Relaxed structures: Pm-3m PrMg(110) on Imma Ca3GeO(121)

3 cells of PrMg(110) on 1 of Ca3GeO(121), with [1-11] along [1-11]; the film is strained by −1.6% and −2.0% in the plane and +1.3% along its normal. The learned potential PET-MAD placed the film on the substrate, for up to three pairs of terminations. DFT then relaxed up to 6 Å on each side of the interface, with the rest of the substrate held and the rest of the film rigid, and the same atoms of each slab alone.

The interface (42 Ca, 14 Ge, 15 Mg, 14 O and 15 Pr atoms), relaxed in r2SCAN+rVV10:
100
Lattice="6.6461 0 0 -0.0313 9.4113 0 0 0 50.4" pbc="T T F"
Ca 2.297 4.643 7.211
Ca 4.377 9.365 7.21
Ca 0.107 2.274 8.436
O 0.316 4.644 8.403
Ca 6.579 6.981 8.357
O 6.353 9.334 8.397
Ge 3.337 2.275 8.563
Ge 3.364 6.976 8.584
Ca 4.92 4.598 9.835
Ca 1.767 9.238 9.834
Ca 1.558 4.779 10.32
Ca 5.13 9.374 10.325
Ca 3.22 2.295 11.645
Ge 0.037 2.292 11.742
Ge 0.017 7.008 11.747
O 3.377 4.636 11.767
Ca 3.469 7.001 11.835
O 3.302 9.364 11.767
Ca 5.152 4.454 13.253
Ca 1.525 9.361 13.25
Ca 4.88 0.153 13.538
Ca 1.83 4.657 13.541
Ca 6.513 7.014 14.912
Ge 3.346 2.315 15.061
O 0.019 4.662 15.057
Ge 3.339 7.008 15.053
O 0.004 9.367 15.057
Ca 0.172 2.309 15.202
Ca 4.855 4.667 16.573
Ca 1.804 9.17 16.576
Ca 1.533 4.869 16.861
Ca 5.129 9.373 16.864
Ca 3.197 2.319 18.235
Ge 0.023 2.313 18.376
O 3.334 4.673 18.38
Ge -0.002 7.032 18.384
O 3.318 9.378 18.38
Ca 3.471 7.026 18.525
Ca 5.134 4.476 19.899
Ca 1.507 9.383 19.896
Ca 4.863 0.175 20.184
Ca 1.813 4.679 20.187
Ca 6.495 7.036 21.558
Ge 3.328 2.337 21.707
O 0.002 4.684 21.703
Ge 3.321 7.03 21.699
O -0.014 9.389 21.703
Ca 0.154 2.331 21.848
Ca 4.837 4.689 23.219
Ca 1.787 9.192 23.222
Ca 1.515 4.891 23.507
Ca 5.111 9.395 23.51
Ge 0.004 2.344 24.99
Ca 3.231 2.343 24.98
O 3.323 4.732 25.028
Ge -0.022 7.053 25.022
O 3.3 9.365 25.028
Ca 3.423 7.05 25.093
Ca 5.22 4.683 26.415
Ca 1.408 9.327 26.422
Ca 4.811 0.004 26.975
Ca 1.847 4.779 26.973
Ca 0.053 2.352 28.139
Ge 3.315 2.356 28.162
O 0.087 0.021 28.328
O 6.567 4.678 28.314
Ge 3.321 7.064 28.433
Ca 6.605 7.055 28.577
Ca 2.022 0.124 29.542
Ca 4.641 4.555 29.534
Pr 5.404 0.682 31.025
Pr 1.263 4.008 31.066
Pr 3.326 7.05 31.651
Mg -0.001 7.061 32.095
Mg 2.171 0.981 32.457
Mg 4.509 3.7 32.453
Mg 0.009 2.346 34.331
Mg 2.181 5.375 34.382
Mg 4.454 8.748 34.373
Pr 5.554 5.55 34.871
Pr 1.085 8.559 34.875
Pr 3.33 2.356 35.031
Mg 2.294 0.739 37.577
Pr 5.617 0.739 37.577
Pr 1.175 3.877 37.577
Mg 4.498 3.877 37.577
Mg 0.057 7.014 37.577
Pr 3.38 7.014 37.577
Mg 0.08 2.305 40.433
Pr 3.401 2.304 40.411
Mg 2.285 5.442 40.433
Pr 5.606 5.441 40.411
Pr 1.165 8.578 40.411
Mg 4.49 8.579 40.433
Mg 2.307 0.732 43.154
Pr 5.628 0.729 43.193
Pr 1.187 3.866 43.193
Mg 4.512 3.869 43.154
Mg 0.071 7.006 43.154
Pr 3.392 7.003 43.193

The strained slab of Pm-3m PrMg(110) alone (15 Mg and 15 Pr atoms), relaxed in r2SCAN+rVV10:
30
Lattice="6.6461 0 0 -0.0313 9.4113 0 0 0 25.6" pbc="T T F"
Mg 2.189 0.804 7.343
Pr 5.512 0.808 7.294
Pr 1.08 3.947 7.294
Mg 4.404 3.947 7.345
Pr 3.291 7.085 7.293
Mg 6.615 7.087 7.344
Mg 6.607 2.385 9.994
Mg 2.173 5.526 9.994
Mg 4.374 8.66 9.998
Pr 3.285 2.386 10.087
Pr 5.496 5.523 10.088
Pr 1.051 8.661 10.09
Mg 2.177 0.824 12.816
Pr 5.5 0.824 12.816
Pr 1.059 3.961 12.816
Mg 4.382 3.961 12.816
Pr 3.264 7.098 12.816
Mg 6.587 7.098 12.816
Pr 3.284 2.388 15.65
Pr 5.489 5.525 15.65
Pr 1.048 8.662 15.65
Mg 6.61 2.389 15.672
Mg 2.168 5.527 15.672
Mg 4.373 8.664 15.672
Mg 2.19 0.816 18.393
Pr 5.511 0.814 18.432
Pr 1.07 3.951 18.432
Mg 4.395 3.953 18.393
Pr 3.275 7.088 18.432
Mg 6.6 7.09 18.393

The interface (42 Ca, 14 Ge, 15 Mg, 14 O and 15 Pr atoms), relaxed in r2SCAN+rVV10:
100
Lattice="6.6461 0 0 -0.0313 9.4113 0 0 0 50.4" pbc="T T F"
Ca 4.326 4.63 7.155
Ca 2.362 9.367 7.161
O 6.334 4.663 8.325
Ca 6.579 7.018 8.264
O 0.344 9.347 8.331
Ca 0.116 2.31 8.375
Ge 3.347 2.308 8.583
Ge 3.367 7.012 8.591
Ca 1.698 4.777 9.966
Ca 4.995 9.402 9.973
Ca 5.053 4.633 10.184
Ca 1.639 9.182 10.179
Ge 0.026 2.267 11.729
Ca 3.207 2.303 11.656
Ge 0.028 6.973 11.737
O 3.351 4.644 11.777
O 3.327 9.364 11.779
Ca 3.479 7.009 11.866
Ca 5.152 4.454 13.261
Ca 1.525 9.361 13.258
Ca 4.88 0.153 13.546
Ca 1.83 4.657 13.549
Ca 6.513 7.014 14.92
Ge 3.346 2.315 15.069
O 0.019 4.662 15.065
Ge 3.339 7.008 15.061
O 0.004 9.367 15.065
Ca 0.172 2.309 15.21
Ca 4.855 4.667 16.581
Ca 1.804 9.17 16.584
Ca 1.533 4.869 16.869
Ca 5.129 9.373 16.872
Ca 3.197 2.319 18.243
Ge 0.023 2.313 18.384
O 3.334 4.673 18.388
Ge -0.002 7.032 18.392
O 3.318 9.378 18.388
Ca 3.471 7.026 18.533
Ca 5.134 4.476 19.907
Ca 1.507 9.383 19.904
Ca 4.863 0.175 20.192
Ca 1.813 4.679 20.195
Ca 6.495 7.036 21.566
Ge 3.328 2.337 21.716
O 0.002 4.684 21.711
Ge 3.321 7.03 21.707
O -0.014 9.389 21.711
Ca 0.154 2.331 21.856
Ca 4.837 4.689 23.227
Ca 1.787 9.192 23.23
Ca 1.515 4.891 23.515
Ca 5.111 9.395 23.518
Ca 3.219 2.333 24.863
O 3.369 0.008 25.039
Ge -0.008 2.366 25.044
O 3.282 4.67 25.037
Ge -0.007 7.08 25.021
Ca 3.415 7.041 25.168
Ca 5.119 0.204 26.596
Ca 1.52 4.568 26.58
Ca 1.764 0.054 26.879
Ca 4.873 4.528 26.887
Ca 6.577 7.038 28.104
Ge 3.314 7.043 28.186
O 0.077 4.708 28.379
O 6.541 9.383 28.407
Ge 3.305 2.333 28.459
Ca 0.027 2.345 28.734
Ca 2.008 4.882 29.615
Ca 4.588 9.237 29.62
Pr 1.21 8.728 30.985
Pr 5.379 5.41 31.083
Pr 3.294 2.353 31.677
Mg 6.623 2.332 32.166
Mg 2.143 5.736 32.519
Mg 4.426 8.424 32.527
Mg 2.153 0.663 34.405
Mg 4.435 4.053 34.419
Mg 6.606 7.074 34.376
Pr 5.53 0.862 34.939
Pr 1.067 3.865 34.924
Pr 3.283 7.068 35.11
Mg 0.018 2.333 37.641
Pr 3.341 2.333 37.641
Mg 2.223 5.47 37.641
Pr 5.546 5.47 37.641
Pr 1.105 8.607 37.641
Mg 4.428 8.607 37.641
Mg 2.246 0.761 40.497
Pr 5.566 0.76 40.474
Pr 1.125 3.897 40.474
Mg 4.451 3.898 40.497
Mg 0.01 7.035 40.497
Pr 3.33 7.034 40.474
Mg 0.032 2.325 43.218
Mg 2.237 5.462 43.218
Mg 4.441 8.599 43.218
Pr 3.352 2.322 43.257
Pr 5.557 5.459 43.257
Pr 1.116 8.596 43.257
